Relaxed point defects in Ag2CdSiS4 (Pmn21)

Each is one defect in a periodic cell, named by the atoms that it adds and removes. Nearby atoms may have rearranged, and its site needn't be the most stable one. Unless it was free, the lattice is the bulk crystal's, which may come from another functional.

Au in place of one Ag atom (Ag11AuCd6S24Si6, charge +4), loosely relaxed in r2SCAN:
48
Lattice="0 7.0444 -6.6069 7.648 0 -6.6069 -7.648 -7.0444 -6.6069" pbc="T T T"
S 2.063 1.221 -17.308
Ag -1.947 -1.138 -16.583
S 3.809 2.056 -14.448
S 1.768 -1.195 -14.155
S -1.716 -0.928 -14.062
S -0.104 2.774 -14.015
S 5.597 5.597 -13.975
Cd -3.178 -2.847 -13.374
Ag 1.739 1.217 -13.22
Cd 3.585 4.248 -13.17
Si 0.03 -1.478 -13.099
Ag -2.254 1.804 -13.08
S -0.033 -2.027 -11.135
S -3.841 -2.779 -10.971
S 5.517 1.078 -10.755
S -2.025 -5.761 -10.739
S 2.103 1.234 -10.703
S -2.11 1.264 -10.707
S 3.621 -2.77 -10.642
S 3.911 4.232 -10.645
Si -3.812 -4.754 -10.207
Ag -5.608 -1.218 -10.133
Cd 0.051 2.624 -10.086
Cd -0.015 -4.389 -9.97
Si 3.873 2.219 -10.001
Ag 1.98 5.619 -10.021
Ag -2.175 -1.177 -9.916
Si -3.831 2.288 -9.937
Ag 1.924 -1.081 -9.73
S -3.88 -4.38 -8.062
S 3.919 2.076 -7.856
S 1.331 6.031 -7.595
S -1.717 -1.106 -7.461
S 0.153 2.854 -7.522
S -7.031 -6.153 -7.373
S 1.703 -1.249 -7.291
Si -0.069 -2.232 -6.683
Si -0.241 4.761 -6.702
Ag 5.847 0.936 -6.629
Ag 1.824 1.224 -6.578
Ag -1.646 1.341 -6.63
Cd -3.738 -2.201 -6.467
Au -5.026 -5.378 -6.331
S -0.16 -2.163 -4.564
S -0.023 4.772 -4.591
S 2.195 1.067 -4.104
Cd 0.027 2.332 -4.04
Ag -2.148 -1.292 -3.236

Au in place of one Ag atom (Ag11AuCd6S24Si6), loosely relaxed in r2SCAN:
48
Lattice="0 7.0444 -6.6069 7.648 0 -6.6069 -7.648 -7.0444 -6.6069" pbc="T T T"
Ag -2.019 -1.271 -16.529
S 3.869 2.184 -14.521
S -0.051 -4.183 -14.167
S -0.013 2.766 -14.139
S 5.952 5.791 -14.05
S -1.753 -1.171 -14.034
S 1.75 -1.199 -14.021
Cd -3.85 -2.584 -13.409
Cd 3.857 4.45 -13.369
Si -0.016 -2.189 -13.341
Ag -1.934 1.314 -13.262
Ag 1.813 1.259 -13.251
S -0.03 -2.123 -11.213
S -3.803 -2.86 -10.833
S 3.822 4.215 -10.807
S -2.069 -5.868 -10.688
S -2.039 1.198 -10.746
S 2.138 1.173 -10.749
S 5.587 1.151 -10.722
S -5.499 1.091 -10.608
Cd -0.013 -4.42 -10.112
Cd 0.066 2.557 -10.082
Si -3.821 -4.826 -10.028
Si -3.756 2.247 -10.039
Si 3.862 2.232 -10.046
Ag -5.644 -1.416 -9.897
Ag -2.072 -1.232 -9.903
Ag 2.033 -1.25 -9.925
Ag 2.019 5.761 -9.839
S -3.993 -4.919 -7.916
S 3.876 2.174 -7.916
S 0.029 2.761 -7.519
S 1.748 -1.25 -7.432
S -1.734 -1.241 -7.417
S 1.748 5.879 -7.366
Cd -3.815 -2.66 -6.809
Si 0.01 -2.299 -6.752
Si 0.06 4.752 -6.758
Ag 1.839 1.207 -6.664
Ag -1.776 1.211 -6.611
Ag 5.871 1.161 -6.585
Au -6.338 -5.267 -6.034
S 0.029 -2.231 -4.623
S -0.017 4.777 -4.619
S -3.844 -2.838 -4.226
S 2.138 1.123 -4.172
Cd 0.077 2.484 -3.562
Ag -2.008 -1.303 -3.331

Au in place of one Ag atom (Ag11AuCd6S24Si6, charge +1, atomic moments summing to 0.8 μB), relaxed in r2SCAN:
48
Lattice="0 7.0444 -6.6069 7.648 0 -6.6069 -7.648 -7.0444 -6.6069" pbc="T T T"
Ag -2.008 -1.174 -16.498
S 3.816 2.171 -14.48
S -0.059 -4.1 -14.177
S -0.063 2.757 -14.081
S -1.701 -1.149 -13.989
S 5.884 5.79 -14.006
S 1.793 -1.171 -13.937
Cd -3.716 -2.568 -13.265
Cd 3.776 4.414 -13.297
Si 0.041 -2.145 -13.247
Ag -1.946 1.335 -13.176
Ag 1.795 1.315 -13.141
S -7.635 -2.163 -11.171
S -0.032 -2.194 -11.139
S -5.548 1.221 -10.816
S -2.101 -5.81 -10.736
S -3.911 -2.808 -10.724
S -2.107 1.185 -10.677
S 5.55 1.173 -10.696
S 3.855 4.243 -10.735
S 2.098 1.206 -10.64
Cd 0.044 -4.507 -10.056
Si -3.864 -4.819 -10.044
Si -3.861 2.233 -10.01
Si 3.841 2.257 -9.984
Cd -0.024 2.556 -10.029
Ag -2.09 -1.245 -9.878
Ag 2.008 -1.244 -9.882
Ag 2.008 5.783 -9.917
Ag -5.64 -1.108 -9.847
S -4.001 -4.952 -7.887
S 3.896 2.213 -7.84
S 1.71 -1.26 -7.383
S -1.768 -1.247 -7.38
S 0.029 2.805 -7.447
S 1.753 5.831 -7.381
Au -6.36 -5.95 -7.164
Cd -3.82 -2.665 -6.702
Si -0.033 -2.297 -6.698
Ag 1.853 1.199 -6.675
Ag 6.033 1.157 -6.726
Si -0.017 4.78 -6.681
Ag -1.796 1.208 -6.617
S -0.019 -2.23 -4.569
S 2.08 1.156 -4.159
S -3.852 -2.816 -4.147
Cd 0 2.555 -3.603
Ag -2.055 -1.264 -3.301

Au in place of one Ag atom (Ag11AuCd6S24Si6, charge +3, atomic moments summing to 0.8 μB), loosely relaxed in r2SCAN:
48
Lattice="0 7.0444 -6.6069 7.648 0 -6.6069 -7.648 -7.0444 -6.6069" pbc="T T T"
S -0.049 -2.042 -17.789
S 2.269 2.088 -17.585
Ag -2.104 -1.191 -16.472
S 3.911 2.117 -14.382
S -0.06 -4.079 -14.189
S -0.061 2.733 -14.083
S -1.715 -1.149 -13.998
S 1.796 -1.134 -13.951
S 5.882 5.753 -14.01
Cd -3.719 -2.595 -13.33
Si 0.029 -2.116 -13.266
Ag -1.934 1.294 -13.201
Ag 1.784 1.324 -13.158
Cd 3.791 4.418 -13.225
S 0.024 -2.071 -11.155
S 3.395 -3.127 -10.887
S -2.092 -5.865 -10.788
S -3.812 -2.862 -10.772
S 5.607 1.308 -10.774
S -1.976 1.093 -10.682
S 2.206 1.155 -10.698
S 3.762 4.28 -10.693
Si -3.848 -4.879 -10.08
Cd -0.263 -4.3 -10
Si 3.878 2.287 -9.983
Cd 0.159 2.452 -9.96
Ag 1.801 5.753 -9.917
Ag -2.034 -1.336 -9.82
Ag 2.011 -1.168 -9.803
Si -3.548 2.139 -9.828
Ag -5.736 -1.768 -9.685
S -3.984 -4.983 -7.909
S 3.925 2.172 -7.848
S -1.731 -1.217 -7.354
S 0.153 2.828 -7.428
S 1.778 5.863 -7.384
Au -6.347 -5.93 -7.262
S 1.725 -1.298 -7.327
Cd -3.774 -2.631 -6.914
Ag 6.087 1.13 -6.822
Si -0.031 -2.331 -6.685
Ag 1.919 1.16 -6.65
Si 0.023 4.805 -6.685
Ag -1.619 1.233 -6.642
S -0.154 -2.399 -4.555
S 2.062 1.139 -4.152
Cd 0.054 2.658 -3.645
Ag -1.493 -0.862 -3.187
